Relaxed structures: Zn0.5Cd0.5Se/Zn0.5Mg0.5Se on InP(001)

Each layer is strained to the substrate's lattice, and an alloy is one quasirandom cell.

A superlattice of the two layers (Cd12Mg12Se48Zn24), relaxed in r2SCAN:
96
Lattice="8.3226 0 0 0 8.3226 0 0 0 34.5793" pbc="T T T"
Zn 0.034 0.032 0.779
Cd 4.118 0.028 0.82
Cd 0.04 4.132 0.796
Cd 4.116 4.126 0.786
Se 6.364 0.106 2.211
Se 1.949 0.008 2.326
Se 6.236 4.065 2.344
Se 2.081 4.162 2.458
Zn 2.042 2.048 3.727
Zn 6.281 2.046 3.715
Zn 2.041 6.282 3.73
Cd 6.289 6.289 3.754
Se 4.162 1.957 5.004
Se 0 2.08 5.129
Se 4.04 6.356 5.137
Se 0.13 6.242 5.263
Zn 0.035 0.04 6.536
Zn 4.123 0.039 6.531
Zn 0.034 4.12 6.542
Cd 4.113 4.112 6.536
Se 6.241 0.005 7.804
Se 2.079 0.125 7.932
Se 6.354 4.163 7.933
Se 1.954 4.046 8.064
Zn 2.047 2.041 9.473
Cd 6.294 2.037 9.486
Cd 2.039 6.292 9.463
Cd 6.294 6.293 9.477
Se 4.049 2.08 10.874
Se 0.131 1.945 11.012
Se 4.163 6.234 11.009
Se 0.007 6.364 11.148
Cd 4.112 0.041 12.545
Cd 0.043 4.111 12.521
Zn 0.046 0.036 12.565
Cd 4.105 4.11 12.554
Se 6.345 0.133 13.956
Se 1.977 0 14.099
Se 6.249 4.04 14.076
Se 2.058 4.165 14.214
Zn 2.053 2.049 15.491
Zn 6.273 2.048 15.487
Zn 2.048 6.277 15.504
Cd 6.273 6.287 15.457
Se 4.16 2.061 16.798
Se 0.006 2.019 16.887
Se 4.061 6.254 16.909
Se 0.096 6.302 16.997
Mg 4.14 0.033 18.342
Mg 4.135 4.126 18.321
Zn 0.029 0.034 18.351
Mg 0.022 4.128 18.357
Se 6.308 0.052 19.724
Se 2.018 0.013 19.8
Se 6.232 4.107 19.786
Se 2.087 4.15 19.859
Zn 2.056 2.058 21.181
Zn 6.269 2.055 21.158
Zn 2.054 6.265 21.175
Mg 6.267 6.262 21.178
Se 4.167 2.018 22.478
Se 4.096 6.304 22.545
Se 8.32 2.081 22.553
Se 0.068 6.24 22.62
Zn 0.027 0.024 23.933
Zn 4.137 0.026 23.907
Zn 0.027 4.136 23.941
Mg 4.136 4.138 23.92
Se 6.237 8.321 25.231
Se 2.086 0.066 25.305
Se 6.299 4.162 25.298
Se 2.021 4.095 25.374
Mg 6.26 2.057 26.737
Mg 6.262 6.264 26.745
Zn 2.057 2.055 26.759
Mg 2.059 6.263 26.756
Se 4.103 2.091 28.134
Se 0.058 2.015 28.194
Se 4.164 6.23 28.198
Se 8.32 6.305 28.259
Zn 0.025 0.023 29.645
Mg 4.146 0.021 29.622
Mg 0.02 4.142 29.639
Mg 4.139 4.14 29.669
Se 6.301 0.059 31.017
Se 6.261 4.099 31.103
Se 2.028 8.314 31.073
Se 2.057 4.171 31.162
Zn 2.047 2.051 32.441
Zn 6.279 2.048 32.462
Zn 2.045 6.273 32.483
Mg 6.281 6.268 32.474
Se 4.15 2.063 33.73
Se 0.018 1.977 33.846
Se 4.106 6.251 33.812
Se 0.061 6.35 33.935
